Relaxed structures: Pm-3m TmIn3(100) on Fm-3m SrSe(100)

1 cell of TmIn3(100) on 1 of SrSe(100), with [001] along [011]; the film is strained by −2.9% and −2.9% in the plane and +3.1% along its normal. The learned potential PET-MAD placed the film on the substrate, for up to three pairs of terminations. DFT then relaxed up to 6 Å on each side of the interface, with the rest of the substrate held and the rest of the film rigid, and the same atoms of each slab alone.

The interface (9 In, 6 Se, 6 Sr and 3 Tm atoms), relaxed in r2SCAN+rVV10:
24
Lattice="4.4203 0 0 0 4.4203 0 0 0 44.8" pbc="T T F"
Se 0.001 0.004 7.053
Sr 2.212 2.214 7.134
Sr 0.005 0.005 10.172
Se 2.211 2.214 10.197
Se 0 0 13.308
Sr 2.21 2.21 13.308
Sr 0 0 16.434
Se 2.21 2.21 16.434
Se 4.419 4.414 19.548
Sr 2.209 2.204 19.561
Sr 4.419 4.409 22.638
Se 2.209 2.198 22.71
Tm 2.208 2.193 25.598
In 4.418 4.403 25.87
In 4.418 2.192 28.057
In 2.208 4.402 28.057
Tm 2.208 2.191 30.445
In 4.418 4.401 30.469
In 4.418 2.19 32.799
In 2.208 4.4 32.799
Tm 2.208 2.188 35.125
In 4.419 4.4 35.263
In 4.419 2.186 37.692
In 2.211 4.397 37.691

The strained slab of Pm-3m TmIn3(100) alone (9 In and 3 Tm atoms), relaxed in r2SCAN+rVV10:
12
Lattice="4.4203 0 0 0 4.4203 0 0 0 25.6" pbc="T T F"
In 4.417 4.391 6.83
Tm 2.207 2.181 7.016
In 4.417 2.181 9.241
In 2.207 4.391 9.241
Tm 2.208 2.181 11.601
In 4.418 4.391 11.617
In 4.419 2.18 13.952
In 2.209 4.391 13.952
Tm 2.208 2.178 16.278
In 4.419 4.391 16.416
In 4.42 2.176 18.845
In 2.211 4.387 18.845

The interface (9 In, 6 Se, 6 Sr and 3 Tm atoms), relaxed in r2SCAN+rVV10:
24
Lattice="4.4203 0 0 0 4.4203 0 0 0 44.8" pbc="T T F"
Se 0.001 0.004 6.944
Sr 2.212 2.214 7.025
Sr 0.005 0.005 10.063
Se 2.211 2.214 10.088
Se 0 0 13.199
Sr 2.21 2.21 13.199
Sr 0 0 16.324
Se 2.21 2.21 16.324
Sr 2.208 2.206 19.447
Se 4.418 4.416 19.451
Se 2.206 2.204 22.57
Sr 4.416 4.416 22.576
In 2.203 2.16 25.596
In 4.413 4.368 25.953
In 4.412 2.147 28.161
Tm 2.202 4.355 28.275
In 2.202 2.145 30.588
In 4.412 4.355 30.625
In 4.412 2.143 32.953
Tm 2.202 4.353 32.953
In 2.198 2.143 35.347
In 4.409 4.353 35.347
Tm 2.198 4.352 37.658
In 4.408 2.142 37.782

The strained slab of Pm-3m TmIn3(100) alone (9 In and 3 Tm atoms), relaxed in r2SCAN+rVV10:
12
Lattice="4.4203 0 0 0 4.4203 0 0 0 25.6" pbc="T T F"
In 2.197 2.13 6.858
In 4.407 4.34 6.858
In 4.407 2.13 9.206
Tm 2.197 4.34 9.369
In 2.197 2.131 11.671
In 4.407 4.341 11.672
In 4.407 2.131 14.017
Tm 2.197 4.341 14.017
In 2.193 2.131 16.411
In 4.405 4.341 16.411
Tm 2.194 4.34 18.722
In 4.404 2.13 18.846
